Relaxed structures: I4/mcm Mo5Si3(101) on Pm-3m ScPd3(111)

2 cells of Mo5Si3(101) on 4 of ScPd3(111), with [010] along [1-21]; the film is strained by +3.8% and +0.8% in the plane and −1.6% along its normal. The learned potential PET-MAD placed the film on the substrate, for up to three pairs of terminations. DFT then relaxed up to 6 Å on each side of the interface, with the rest of the substrate held and the rest of the film rigid, and the same atoms of each slab alone.

The interface (60 Mo, 72 Pd, 24 Sc and 36 Si atoms), relaxed in r2SCAN+rVV10:
192
Lattice="0 9.714 0 -11.2168 0 0 0 0 38.4" pbc="T T F"
Pd -5.611 1.642 6.898
Pd -0.003 1.642 6.898
Pd -9.838 4.04 6.901
Pd -6.997 4.039 6.899
Pd -4.229 4.04 6.901
Pd -1.388 4.039 6.899
Pd -8.416 6.499 6.898
Pd -2.807 6.499 6.898
Pd -9.801 8.896 6.899
Pd -7.034 8.897 6.901
Pd -4.192 8.896 6.899
Pd -1.425 8.897 6.901
Sc -8.416 1.623 6.974
Sc -2.808 1.623 6.974
Sc -5.612 6.481 6.974
Sc -0.003 6.481 6.974
Sc -5.614 3.239 9.132
Sc -0.006 3.239 9.132
Sc -8.418 8.096 9.132
Sc -2.81 8.096 9.132
Pd -9.819 0.812 9.161
Pd -7.01 0.811 9.161
Pd -4.21 0.812 9.161
Pd -1.402 0.811 9.161
Pd -8.416 3.243 9.161
Pd -2.808 3.243 9.161
Pd -9.815 5.668 9.161
Pd -7.014 5.669 9.161
Pd -4.206 5.668 9.161
Pd -1.406 5.669 9.161
Pd -5.612 8.1 9.161
Pd -0.004 8.1 9.161
Pd -8.413 0 11.438
Sc -5.608 0 11.438
Pd -2.804 0 11.438
Sc 0 0 11.438
Pd -9.815 2.429 11.438
Pd -7.011 2.429 11.438
Pd -4.206 2.429 11.438
Pd -1.402 2.429 11.438
Sc -8.413 4.857 11.438
Pd -5.608 4.857 11.438
Sc -2.804 4.857 11.438
Pd 0 4.857 11.438
Pd -9.815 7.285 11.438
Pd -7.011 7.285 11.438
Pd -4.206 7.285 11.438
Pd -1.402 7.285 11.438
Sc -8.413 1.619 13.728
Pd -5.608 1.619 13.728
Sc -2.804 1.619 13.728
Pd 0 1.619 13.728
Pd -9.815 4.048 13.728
Pd -7.011 4.048 13.728
Pd -4.206 4.048 13.728
Pd -1.402 4.048 13.728
Pd -8.413 6.476 13.728
Sc -5.608 6.476 13.728
Pd -2.804 6.476 13.728
Sc 0 6.476 13.728
Pd -9.815 8.905 13.728
Pd -7.011 8.905 13.728
Pd -4.206 8.905 13.728
Pd -1.402 8.905 13.728
Pd -9.838 0.799 16.049
Pd -7.027 0.829 15.997
Pd -4.201 0.815 15.982
Pd -1.381 0.809 16.041
Pd -8.401 3.216 15.991
Pd -2.809 3.226 16.01
Sc -0.007 3.22 15.959
Sc -5.61 3.255 16.031
Pd -9.828 5.668 15.996
Pd -6.98 5.686 16.021
Pd -4.231 5.657 16.045
Pd -1.393 5.68 16.006
Sc -8.433 8.109 15.954
Pd -5.608 8.068 16.021
Sc -2.78 8.101 15.965
Pd -0.007 8.109 16.066
Sc -8.329 4.836 18.039
Sc -2.763 4.844 18.107
Sc -5.679 9.705 18.06
Pd -8.414 0.004 18.318
Pd -9.758 2.443 18.291
Pd -4.215 2.386 18.289
Pd -0.037 4.816 18.306
Pd -9.849 7.235 18.295
Pd -4.164 7.25 18.327
Pd -2.801 9.699 18.271
Sc -0.027 0.014 18.415
Pd -7.031 2.419 18.396
Pd -1.476 2.41 18.366
Pd -1.39 7.247 18.416
Pd -7.027 7.273 18.404
Pd -5.579 4.861 19.064
Si -9.303 1.152 20.347
Si -5.679 2.775 20.362
Mo -9.856 5.53 20.415
Si -3.73 6.013 20.43
Si -0.049 7.658 20.433
Mo -4.31 0.61 20.478
Si -1.849 1.17 20.546
Mo -11.161 3.028 20.468
Mo -5.517 7.949 20.533
Si -7.406 6.033 20.605
Mo -8.715 8.265 20.592
Mo -3.129 3.448 20.657
Mo -2.562 8.348 20.696
Mo -8.244 3.551 20.763
Mo -1.361 5.549 21.333
Mo -6.988 0.678 21.351
Mo -11.179 0.131 21.932
Mo -5.58 4.976 21.994
Mo -1.276 2.76 22.581
Si -10.514 4.417 22.565
Mo -6.88 7.629 22.609
Si -4.927 9.296 22.64
Mo -4.377 2.143 22.686
Si -6.851 2.839 22.694
Mo -9.982 6.989 22.717
Si -1.237 7.712 22.701
Mo -9.445 2.074 22.852
Mo -3.832 6.936 22.867
Si -8.894 9.314 23.023
Si -3.287 4.473 23.065
Mo -2.536 0.156 23.383
Mo -8.164 5.02 23.412
Mo -1.184 5.501 24.126
Mo -6.822 0.652 24.157
Si -0.373 1.196 24.442
Si -5.995 6.056 24.476
Mo -2.433 2.806 24.833
Mo -5.471 3.613 24.773
Mo -8.052 7.67 24.836
Mo -11.079 8.477 24.785
Si -8.035 2.846 24.852
Si -2.421 7.703 24.85
Mo -10.643 3.529 24.982
Mo -5.036 8.385 24.997
Si -4.532 1.18 25.218
Si -10.14 6.037 25.218
Mo -9.306 0.627 25.598
Mo -3.697 5.484 25.598
Mo -2.321 0.146 26.261
Mo -7.929 5.003 26.261
Si -1.481 4.454 26.638
Si -7.09 9.311 26.638
Mo -6.612 2.08 26.896
Mo -1.004 6.937 26.896
Si -9.229 2.815 26.976
Mo -3.583 2.831 27.005
Mo -9.192 7.688 27.005
Si -3.62 7.672 26.976
Mo -0.577 2.063 27.106
Mo -6.185 6.92 27.106
Si -5.666 4.454 27.375
Si -0.058 9.311 27.375
Mo -4.831 0.152 27.755
Mo -10.439 5.009 27.755
Mo -9.12 0.65 28.387
Mo -3.511 5.507 28.387
Si -2.664 1.154 28.786
Si -8.273 6.011 28.786
Mo -7.769 3.527 28.952
Mo -2.161 8.384 28.952
Si -10.409 2.815 29.122
Si -4.8 7.673 29.122
Mo -4.747 2.824 29.215
Mo -10.355 7.681 29.215
Si -6.767 1.195 29.34
Mo -1.717 3.55 29.272
Si -1.159 6.052 29.34
Mo -7.325 8.407 29.272
Mo -0.389 0.642 29.953
Mo -5.997 5.499 29.953
Mo -4.598 0.092 30.534
Mo -10.206 4.949 30.534
Mo -8.881 2.103 30.942
Mo -3.272 6.96 30.942
Si -3.97 4.428 31.112
Si -9.578 9.285 31.112
Mo -2.721 2.16 31.185
Mo -8.329 7.017 31.185
Mo -6.02 2.677 31.286
Mo -0.411 7.534 31.286
Si -0.194 2.761 31.439
Si -7.856 4.435 31.436
Si -5.802 7.618 31.439
Si -2.248 9.292 31.436
Mo -7.125 0.095 31.55
Mo -1.516 4.952 31.55

The strained slab of I4/mcm Mo5Si3(101) alone (60 Mo and 36 Si atoms), relaxed in r2SCAN+rVV10:
96
Lattice="0 9.714 0 -11.2168 0 0 0 0 25.6" pbc="T T F"
Mo -4.519 0.618 7.175
Si -9.404 1.169 7.25
Si -5.808 2.827 7.227
Mo -10.127 5.476 7.175
Si -3.796 6.026 7.249
Si -0.2 7.684 7.227
Mo -0.014 2.99 7.365
Mo -5.623 7.847 7.365
Si -2.067 1.162 7.55
Mo -3.252 3.458 7.526
Si -7.675 6.019 7.55
Mo -8.86 8.315 7.526
Mo -8.322 3.479 7.713
Mo -2.714 8.336 7.713
Mo -7.04 0.685 8.172
Mo -1.432 5.543 8.172
Mo -0.045 0.118 8.757
Mo -5.653 4.975 8.757
Mo -4.344 2.057 9.439
Mo -1.296 2.779 9.438
Si -10.516 4.395 9.373
Mo -9.952 6.914 9.439
Mo -6.904 7.636 9.439
Si -4.908 9.252 9.372
Si -6.85 2.835 9.569
Si -1.241 7.692 9.568
Mo -9.479 2.078 9.721
Mo -3.87 6.935 9.721
Si -3.352 4.453 9.905
Si -8.96 9.31 9.905
Mo -2.578 0.161 10.275
Mo -8.187 5.018 10.275
Mo -6.831 0.638 10.958
Mo -1.223 5.495 10.958
Si -0.401 1.19 11.291
Si -6.01 6.047 11.291
Mo -5.475 3.607 11.591
Mo -11.084 8.464 11.591
Si -8.051 2.835 11.702
Mo -2.462 2.81 11.683
Mo -8.071 7.667 11.683
Si -2.443 7.692 11.702
Mo -10.682 3.543 11.828
Mo -5.074 8.4 11.828
Si -4.556 1.18 12.055
Si -10.164 6.037 12.055
Mo -9.33 0.627 12.434
Mo -3.722 5.484 12.434
Mo -2.345 0.146 13.098
Mo -7.954 5.003 13.098
Si -1.506 4.454 13.475
Si -7.114 9.311 13.475
Mo -6.637 2.079 13.733
Mo -1.028 6.936 13.733
Si -9.253 2.815 13.813
Mo -3.608 2.83 13.842
Mo -9.216 7.688 13.842
Si -3.645 7.672 13.813
Mo -0.601 2.062 13.943
Mo -6.209 6.92 13.943
Si -5.69 4.454 14.212
Si -0.082 9.311 14.212
Mo -4.855 0.152 14.592
Mo -10.464 5.009 14.592
Mo -9.144 0.65 15.224
Mo -3.536 5.507 15.224
Si -2.689 1.154 15.623
Si -8.297 6.011 15.623
Mo -7.794 3.527 15.789
Mo -2.185 8.384 15.789
Si -10.433 2.815 15.959
Si -4.825 7.672 15.959
Mo -4.771 2.824 16.051
Mo -1.741 3.55 16.109
Mo -10.38 7.681 16.051
Mo -7.349 8.407 16.109
Si -6.791 1.195 16.177
Si -1.183 6.052 16.177
Mo -0.413 0.641 16.79
Mo -6.022 5.498 16.79
Mo -4.622 0.092 17.371
Mo -10.231 4.949 17.371
Mo -8.905 2.103 17.779
Mo -3.297 6.96 17.779
Si -3.994 4.428 17.949
Si -9.603 9.285 17.949
Mo -2.745 2.16 18.022
Mo -8.354 7.017 18.022
Mo -6.044 2.677 18.123
Mo -0.435 7.534 18.123
Si -0.218 2.761 18.276
Si -7.881 4.435 18.273
Si -5.827 7.618 18.276
Si -2.272 9.292 18.273
Mo -7.149 0.095 18.387
Mo -1.541 4.952 18.387

The interface (60 Mo, 72 Pd, 24 Sc and 36 Si atoms), relaxed in r2SCAN+rVV10:
192
Lattice="0 9.714 0 -11.2168 0 0 0 0 38.4" pbc="T T F"
Pd -5.611 1.642 6.618
Pd -0.003 1.642 6.618
Pd -9.838 4.04 6.62
Pd -6.997 4.039 6.618
Pd -4.229 4.04 6.62
Pd -1.388 4.039 6.618
Pd -8.416 6.499 6.618
Pd -2.807 6.499 6.618
Pd -9.801 8.896 6.618
Pd -7.034 8.897 6.62
Pd -4.192 8.896 6.618
Pd -1.425 8.897 6.62
Sc -8.416 1.623 6.693
Sc -2.808 1.623 6.693
Sc -5.612 6.481 6.693
Sc -0.003 6.481 6.693
Pd -9.819 0.812 8.88
Pd -7.01 0.811 8.88
Pd -4.21 0.812 8.88
Pd -1.402 0.811 8.88
Pd -8.416 3.243 8.88
Sc -5.614 3.239 8.851
Pd -2.808 3.243 8.88
Sc -0.006 3.239 8.851
Pd -9.815 5.668 8.88
Pd -7.014 5.669 8.88
Pd -4.206 5.668 8.88
Pd -1.406 5.669 8.88
Sc -8.418 8.096 8.851
Pd -5.612 8.1 8.88
Sc -2.81 8.096 8.851
Pd -0.004 8.1 8.88
Pd -8.413 0 11.158
Sc -5.608 0 11.158
Pd -2.804 0 11.158
Sc 0 0 11.158
Pd -9.815 2.429 11.158
Pd -7.011 2.429 11.158
Pd -4.206 2.429 11.158
Pd -1.402 2.429 11.158
Sc -8.413 4.857 11.158
Pd -5.608 4.857 11.158
Sc -2.804 4.857 11.158
Pd 0 4.857 11.158
Pd -9.815 7.285 11.158
Pd -7.011 7.285 11.158
Pd -4.206 7.285 11.158
Pd -1.402 7.285 11.158
Sc -8.413 1.619 13.447
Pd -5.608 1.619 13.447
Sc -2.804 1.619 13.447
Pd 0 1.619 13.447
Pd -9.815 4.048 13.447
Pd -7.011 4.048 13.447
Pd -4.206 4.048 13.447
Pd -1.402 4.048 13.447
Pd -8.413 6.476 13.447
Sc -5.608 6.476 13.447
Pd -2.804 6.476 13.447
Sc 0 6.476 13.447
Pd -9.815 8.905 13.447
Pd -7.011 8.905 13.447
Pd -4.206 8.905 13.447
Pd -1.402 8.905 13.447
Sc -2.809 8.117 15.645
Pd -9.812 0.788 15.732
Pd -4.226 0.793 15.749
Pd -1.375 0.814 15.743
Pd -8.412 3.211 15.682
Sc -5.605 3.245 15.708
Pd -2.785 3.222 15.726
Sc -0.014 3.258 15.735
Pd -9.842 5.662 15.748
Pd -6.975 5.682 15.71
Pd -4.208 5.655 15.733
Sc -8.399 8.125 15.677
Pd -5.622 8.104 15.745
Pd -6.997 0.799 15.768
Pd -1.378 5.661 15.765
Pd -0.007 8.087 15.778
Sc -8.314 4.846 17.745
Pd -9.808 2.416 17.947
Sc -2.815 4.88 17.872
Sc -11.182 0.044 17.991
Pd -7.079 2.404 18.023
Pd -4.13 2.409 17.96
Pd -1.463 7.239 18.039
Pd -9.759 7.266 17.998
Pd -4.252 7.268 17.959
Pd -2.752 9.701 17.981
Pd -8.438 0.034 18.112
Pd -1.415 2.404 18.078
Pd -7.001 7.25 18.073
Sc -5.662 9.691 18.129
Pd -5.6 4.837 18.187
Pd -11.161 4.836 18.648
Si -3.721 1.005 19.996
Si -0.032 2.66 19.978
Si -5.614 7.452 20.034
Mo -5.561 2.846 20.081
Si -9.345 5.861 20.065
Mo -0.023 7.595 20.137
Mo -8.762 3.393 20.238
Mo -3.145 8.225 20.202
Si -7.713 1.028 20.325
Mo -2.763 3.378 20.419
Mo -8.281 8.186 20.356
Si -2.166 5.872 20.453
Mo -1.386 0.595 20.93
Mo -6.957 5.435 20.957
Mo -5.611 0.025 21.522
Mo 0 4.891 21.576
Si -10.407 9.226 21.832
Si -4.809 4.364 21.926
Mo -9.893 1.971 22.159
Mo -6.827 2.679 22.195
Si -1.196 2.734 22.244
Mo -4.268 6.834 22.195
Mo -1.217 7.565 22.22
Si -6.789 7.602 22.258
Mo -3.84 1.995 22.46
Mo -9.417 6.871 22.463
Si -8.912 4.381 22.635
Si -3.3 9.236 22.614
Mo -8.158 0.061 22.951
Mo -2.541 4.921 23.008
Mo -1.136 0.546 23.688
Mo -6.742 5.401 23.688
Si -5.956 1.089 24.033
Si -0.343 5.958 24.058
Mo -11.019 3.493 24.287
Mo -5.415 8.359 24.302
Mo -7.989 2.735 24.388
Si -2.378 2.732 24.42
Si -7.983 7.601 24.42
Mo -2.388 7.601 24.408
Mo -4.989 3.481 24.513
Mo -10.589 8.348 24.499
Si -10.053 1.116 24.756
Si -4.455 5.97 24.768
Mo -3.669 0.543 25.15
Mo -9.278 5.4 25.15
Mo -7.901 0.061 25.814
Mo -2.293 4.918 25.814
Si -7.062 4.37 26.191
Si -1.453 9.227 26.191
Mo -0.976 1.995 26.449
Mo -6.585 6.852 26.449
Mo -9.158 2.737 26.555
Si -3.557 2.738 26.553
Si -9.166 7.595 26.553
Mo -3.55 7.594 26.555
Mo -6.136 1.987 26.658
Mo -0.527 6.844 26.658
Si -0.004 4.355 26.862
Si -5.612 9.212 26.862
Mo -10.418 0.062 27.294
Mo -4.81 4.919 27.294
Mo -3.48 0.554 27.937
Mo -9.089 5.411 27.937
Si -8.282 1.074 28.346
Si -2.673 5.931 28.346
Mo -2.121 3.446 28.546
Mo -7.73 8.303 28.546
Mo -10.36 2.734 28.741
Si -4.742 2.739 28.696
Si -10.35 7.596 28.696
Mo -4.752 7.591 28.741
Mo -7.285 3.431 28.816
Mo -1.676 8.288 28.816
Si -1.159 1.088 28.932
Si -6.767 5.945 28.932
Mo -5.971 0.522 29.401
Mo -0.363 5.379 29.401
Mo -10.216 0.057 30.081
Mo -4.608 4.915 30.081
Mo -3.252 1.933 30.553
Si -9.421 4.253 30.574
Mo -8.861 6.791 30.553
Si -3.812 9.11 30.574
Mo -8.221 2.015 30.793
Mo -2.612 6.872 30.793
Mo -0.412 2.715 30.86
Mo -6.021 7.572 30.86
Si -5.754 2.788 31.023
Si -0.146 7.645 31.023
Mo -1.478 0.087 31.201
Si -2.381 4.306 31.16
Mo -7.087 4.944 31.201
Si -7.989 9.163 31.16
Mo -5.784 0.434 31.818
Mo -0.176 5.291 31.818

The strained slab of I4/mcm Mo5Si3(101) alone (60 Mo and 36 Si atoms), relaxed in r2SCAN+rVV10:
96
Lattice="0 9.714 0 -11.2168 0 0 0 0 25.6" pbc="T T F"
Si -3.664 0.983 6.864
Si -9.272 5.84 6.865
Si -0.066 2.688 6.978
Si -5.674 7.545 6.978
Mo -5.586 2.642 7.053
Mo -11.194 7.499 7.053
Mo -8.764 3.376 7.182
Mo -3.156 8.233 7.182
Si -7.85 0.977 7.323
Si -2.241 5.834 7.323
Mo -2.653 3.292 7.358
Mo -8.262 8.149 7.358
Mo -1.376 0.615 7.932
Mo -6.985 5.472 7.932
Mo -5.624 0.09 8.352
Mo -0.016 4.947 8.352
Si -4.769 4.345 8.687
Si -10.377 9.202 8.687
Mo -9.866 1.961 9.078
Mo -6.813 2.683 9.061
Mo -4.257 6.818 9.078
Mo -1.204 7.54 9.061
Si -1.158 2.772 9.193
Si -6.767 7.628 9.193
Mo -3.808 1.99 9.35
Mo -9.416 6.847 9.35
Si -8.926 4.369 9.528
Si -3.318 9.226 9.528
Mo -8.15 0.054 9.887
Mo -2.542 4.911 9.887
Mo -1.139 0.536 10.565
Mo -6.747 5.393 10.565
Si -5.951 1.097 10.924
Si -0.343 5.954 10.924
Mo -11.02 3.505 11.193
Mo -5.412 8.362 11.193
Mo -7.99 2.733 11.301
Si -2.379 2.732 11.326
Si -7.987 7.589 11.326
Mo -2.381 7.59 11.301
Mo -4.981 3.472 11.399
Mo -10.59 8.329 11.399
Si -10.059 1.107 11.666
Si -4.451 5.964 11.666
Mo -3.662 0.539 12.048
Mo -9.271 5.396 12.048
Mo -7.894 0.058 12.712
Mo -2.286 4.915 12.712
Si -7.054 4.366 13.088
Si -1.446 9.223 13.088
Mo -0.969 1.991 13.346
Mo -6.577 6.848 13.346
Mo -9.151 2.733 13.452
Si -3.55 2.734 13.451
Si -9.159 7.591 13.451
Mo -3.543 7.59 13.452
Mo -6.129 1.983 13.556
Mo -0.52 6.84 13.556
Si -11.214 4.351 13.759
Si -5.605 9.208 13.759
Mo -10.411 0.058 14.192
Mo -4.803 4.915 14.192
Mo -3.473 0.55 14.835
Mo -9.082 5.407 14.835
Si -8.274 1.071 15.244
Si -2.666 5.928 15.244
Mo -2.114 3.442 15.443
Mo -7.723 8.299 15.443
Mo -10.353 2.73 15.639
Si -4.734 2.735 15.593
Si -10.343 7.592 15.593
Mo -4.745 7.587 15.639
Mo -7.277 3.427 15.713
Mo -1.669 8.284 15.713
Si -1.151 1.084 15.829
Si -6.76 5.941 15.829
Mo -5.964 0.518 16.299
Mo -0.355 5.375 16.299
Mo -10.209 0.054 16.979
Mo -4.601 4.911 16.979
Mo -3.245 1.93 17.451
Si -9.414 4.249 17.471
Mo -8.853 6.787 17.451
Si -3.805 9.106 17.471
Mo -8.214 2.011 17.691
Mo -2.605 6.868 17.691
Mo -0.405 2.711 17.758
Mo -6.014 7.568 17.758
Si -5.747 2.784 17.921
Si -0.138 7.641 17.921
Mo -1.471 0.083 18.098
Si -2.374 4.302 18.057
Mo -7.079 4.94 18.098
Si -7.982 9.159 18.057
Mo -5.777 0.43 18.716
Mo -0.168 5.287 18.716

The interface (60 Mo, 72 Pd, 24 Sc and 36 Si atoms), relaxed in r2SCAN+rVV10:
192
Lattice="0 9.714 0 -11.2168 0 0 0 0 38.4" pbc="T T F"
Pd -5.611 1.642 6.743
Pd -0.003 1.642 6.743
Pd -9.838 4.04 6.745
Pd -6.997 4.039 6.743
Pd -4.229 4.04 6.745
Pd -1.388 4.039 6.743
Pd -8.416 6.499 6.743
Pd -2.807 6.499 6.743
Pd -9.801 8.896 6.743
Pd -7.034 8.897 6.745
Pd -4.192 8.896 6.743
Pd -1.425 8.897 6.745
Sc -8.416 1.623 6.818
Sc -2.808 1.623 6.818
Sc -5.612 6.481 6.818
Sc -0.003 6.481 6.818
Pd -9.819 0.812 9.005
Pd -7.01 0.811 9.006
Pd -4.21 0.812 9.005
Pd -1.402 0.811 9.006
Pd -8.416 3.243 9.006
Sc -5.614 3.239 8.977
Pd -2.808 3.243 9.006
Sc -0.006 3.239 8.977
Pd -9.815 5.668 9.006
Pd -7.014 5.669 9.005
Pd -4.206 5.668 9.006
Pd -1.406 5.669 9.005
Sc -8.418 8.096 8.977
Pd -5.612 8.1 9.006
Sc -2.81 8.096 8.977
Pd -0.004 8.1 9.006
Pd -8.413 0 11.283
Sc -5.608 0 11.283
Pd -2.804 0 11.283
Sc 0 0 11.283
Pd -9.815 2.429 11.283
Pd -7.011 2.429 11.283
Pd -4.206 2.429 11.283
Pd -1.402 2.429 11.283
Sc -8.413 4.857 11.283
Pd -5.608 4.857 11.283
Sc -2.804 4.857 11.283
Pd 0 4.857 11.283
Pd -9.815 7.285 11.283
Pd -7.011 7.285 11.283
Pd -4.206 7.285 11.283
Pd -1.402 7.285 11.283
Sc -8.413 1.619 13.573
Pd -5.608 1.619 13.573
Sc -2.804 1.619 13.573
Pd 0 1.619 13.573
Pd -9.815 4.048 13.573
Pd -7.011 4.048 13.573
Pd -4.206 4.048 13.573
Pd -1.402 4.048 13.573
Pd -8.413 6.476 13.573
Sc -5.608 6.476 13.573
Pd -2.804 6.476 13.573
Sc 0 6.476 13.573
Pd -9.815 8.905 13.573
Pd -7.011 8.905 13.573
Pd -4.206 8.905 13.573
Pd -1.402 8.905 13.573
Sc -5.718 3.331 15.672
Sc -8.296 8.158 15.731
Pd -4.18 0.72 15.803
Pd -2.713 3.257 15.786
Pd -9.833 5.557 15.782
Pd -0.119 8.159 15.752
Pd -1.394 0.832 15.916
Sc -11.208 3.233 15.927
Pd -8.444 3.165 15.898
Pd -7.009 5.673 15.914
Pd -1.368 5.682 15.932
Sc -2.834 8.067 15.915
Pd -9.809 0.786 16.005
Pd -6.983 0.809 15.954
Pd -4.234 5.654 15.975
Pd -5.596 8.073 15.955
Pd -4.372 2.528 17.634
Pd -9.835 7.34 17.613
Sc -8.395 4.794 18
Sc -2.763 4.831 18.026
Sc -11.207 0.021 18.208
Pd -2.78 0.039 18.223
Pd -1.407 2.445 18.25
Pd -6.984 2.469 18.203
Pd -7.007 7.224 18.247
Pd -1.331 7.336 18.209
Sc -5.622 9.693 18.236
Pd -4.217 7.338 18.401
Pd -8.424 9.693 18.371
Pd -9.802 2.494 18.491
Pd -11.205 4.93 18.564
Pd -5.523 4.898 18.694
Mo -3.857 2.167 19.904
Mo -9.482 7.023 19.918
Mo -8.133 1.701 20.418
Si -7.298 5.887 20.423
Mo -2.558 6.617 20.419
Si -1.718 1.005 20.453
Mo -9.338 4.318 20.719
Si -3.909 4.498 20.688
Mo -3.74 9.162 20.724
Si -9.531 9.345 20.674
Mo -1.457 3.604 20.783
Mo -7.059 8.482 20.82
Mo -6.398 3.507 20.995
Mo -0.747 8.393 21.009
Si -5.802 1.008 21.109
Si -0.247 5.873 21.064
Mo -5.147 6.586 21.543
Mo -10.745 1.699 21.554
Mo -3.722 2.16 22.39
Mo -9.342 7.008 22.396
Si -8.586 2.746 22.706
Si -2.975 7.598 22.71
Mo -8.083 0.226 22.913
Mo -10.584 4.364 22.903
Mo -2.478 5.086 22.914
Mo -4.98 9.203 22.934
Si -5.017 4.366 22.955
Si -10.616 9.219 22.966
Mo -1.972 0.245 23.122
Mo -7.574 5.093 23.117
Si -1.401 2.742 23.294
Si -7.021 7.587 23.314
Mo -6.295 2.159 23.73
Mo -0.691 7.023 23.725
Mo -10.527 1.688 24.393
Mo -4.923 6.535 24.397
Si -4.128 1.106 24.805
Si -9.741 5.959 24.797
Mo -3.597 3.603 25.029
Mo -9.203 8.454 25.024
Si -6.166 4.356 25.122
Mo -0.56 4.354 25.124
Mo -6.169 9.211 25.124
Si -0.557 9.213 25.122
Mo -8.747 3.613 25.224
Mo -3.139 8.47 25.224
Si -8.264 1.129 25.486
Si -2.656 5.986 25.486
Mo -1.821 1.682 25.865
Mo -7.43 6.539 25.865
Mo -6.053 2.163 26.529
Mo -0.445 7.021 26.529
Si -10.822 2.712 26.905
Si -5.214 7.569 26.905
Mo -10.34 0.231 27.168
Si -7.346 4.352 27.24
Mo -4.731 5.088 27.168
Si -1.738 9.209 27.24
Mo -1.704 4.341 27.264
Mo -7.312 9.198 27.264
Mo -4.305 0.237 27.371
Mo -9.913 5.094 27.371
Si -3.77 2.696 27.612
Si -9.379 7.553 27.612
Mo -8.557 2.154 28.021
Mo -2.948 7.011 28.021
Mo -1.587 1.656 28.68
Mo -7.196 6.513 28.68
Si -6.383 1.148 29.064
Si -0.774 6.005 29.064
Mo -5.894 3.624 29.206
Mo -0.285 8.481 29.206
Mo -2.9 4.31 29.44
Si -8.539 4.366 29.377
Mo -8.508 9.167 29.44
Si -2.931 9.223 29.377
Mo -11.062 3.627 29.508
Mo -5.454 8.484 29.508
Si -10.508 1.134 29.78
Si -4.9 5.991 29.78
Mo -4.083 1.689 30.203
Mo -9.692 6.546 30.203
Mo -8.313 2.219 30.683
Mo -2.705 7.075 30.683
Mo -1.379 0.087 31.19
Si -1.914 2.643 31.224
Mo -6.987 4.944 31.19
Si -7.523 7.5 31.224
Mo -6.499 0.118 31.414
Mo -0.89 4.975 31.414
Mo -4.103 4.289 31.488
Mo -9.712 9.146 31.488
Si -9.586 4.335 31.604
Si -3.978 9.192 31.604
Si -6.002 2.628 31.69
Si -0.394 7.485 31.69

The strained slab of I4/mcm Mo5Si3(101) alone (60 Mo and 36 Si atoms), relaxed in r2SCAN+rVV10:
96
Lattice="0 9.714 0 -11.2168 0 0 0 0 25.6" pbc="T T F"
Mo -3.869 2.149 6.919
Mo -9.477 7.006 6.919
Si -1.717 0.996 7.531
Mo -8.182 1.767 7.531
Si -7.325 5.853 7.531
Mo -2.574 6.624 7.531
Si -3.971 4.511 7.578
Si -9.58 9.368 7.578
Mo -9.281 4.276 7.797
Mo -3.672 9.133 7.797
Si -5.833 0.949 7.944
Mo -1.516 3.59 7.922
Si -0.225 5.806 7.944
Mo -7.125 8.447 7.922
Mo -6.362 3.488 8.083
Mo -0.754 8.345 8.082
Mo -10.738 1.688 8.635
Mo -5.13 6.545 8.635
Mo -3.764 2.126 9.32
Mo -9.372 6.983 9.32
Si -8.603 2.752 9.779
Si -2.995 7.609 9.78
Mo -8.083 0.213 9.877
Mo -10.606 4.377 9.925
Mo -2.475 5.07 9.876
Mo -4.997 9.234 9.925
Si -5.02 4.348 9.989
Si -10.628 9.205 9.989
Mo -1.986 0.238 10.154
Mo -7.595 5.095 10.154
Si -1.436 2.719 10.355
Si -7.044 7.576 10.355
Mo -6.303 2.157 10.735
Mo -0.694 7.014 10.735
Mo -10.549 1.682 11.431
Mo -4.941 6.539 11.431
Si -4.149 1.104 11.821
Si -9.757 5.961 11.821
Mo -3.617 3.599 12.04
Mo -9.225 8.456 12.04
Mo -0.582 4.35 12.15
Si -6.187 4.351 12.148
Mo -6.19 9.207 12.15
Si -0.579 9.208 12.148
Mo -8.769 3.609 12.25
Mo -3.16 8.466 12.25
Si -8.286 1.125 12.511
Si -2.677 5.982 12.511
Mo -1.843 1.677 12.891
Mo -7.452 6.534 12.891
Mo -6.075 2.159 13.554
Mo -0.467 7.016 13.554
Si -10.844 2.708 13.931
Si -5.235 7.565 13.931
Mo -10.361 0.227 14.194
Mo -4.753 5.083 14.194
Si -7.368 4.348 14.266
Mo -1.726 4.336 14.289
Mo -7.334 9.193 14.289
Si -1.76 9.204 14.266
Mo -4.326 0.233 14.397
Mo -9.935 5.09 14.397
Si -3.792 2.691 14.638
Si -9.4 7.548 14.638
Mo -8.579 2.15 15.047
Mo -2.97 7.007 15.047
Mo -1.609 1.651 15.705
Mo -7.217 6.508 15.705
Si -6.404 1.144 16.089
Si -0.796 6.001 16.089
Mo -5.915 3.62 16.232
Mo -0.307 8.477 16.232
Si -8.561 4.362 16.403
Si -2.953 9.219 16.403
Mo -11.084 3.622 16.534
Mo -2.921 4.306 16.466
Mo -5.475 8.479 16.534
Mo -8.53 9.163 16.466
Si -10.53 1.13 16.806
Si -4.922 5.987 16.806
Mo -4.105 1.685 17.229
Mo -9.714 6.542 17.229
Mo -8.335 2.214 17.709
Mo -2.727 7.071 17.709
Mo -1.4 0.083 18.216
Si -1.936 2.639 18.25
Mo -7.009 4.94 18.216
Si -7.545 7.496 18.25
Mo -6.52 0.114 18.439
Mo -0.912 4.971 18.439
Mo -4.125 4.284 18.514
Mo -9.733 9.141 18.514
Si -9.608 4.331 18.63
Si -4 9.188 18.63
Si -6.024 2.624 18.715
Si -0.415 7.481 18.715
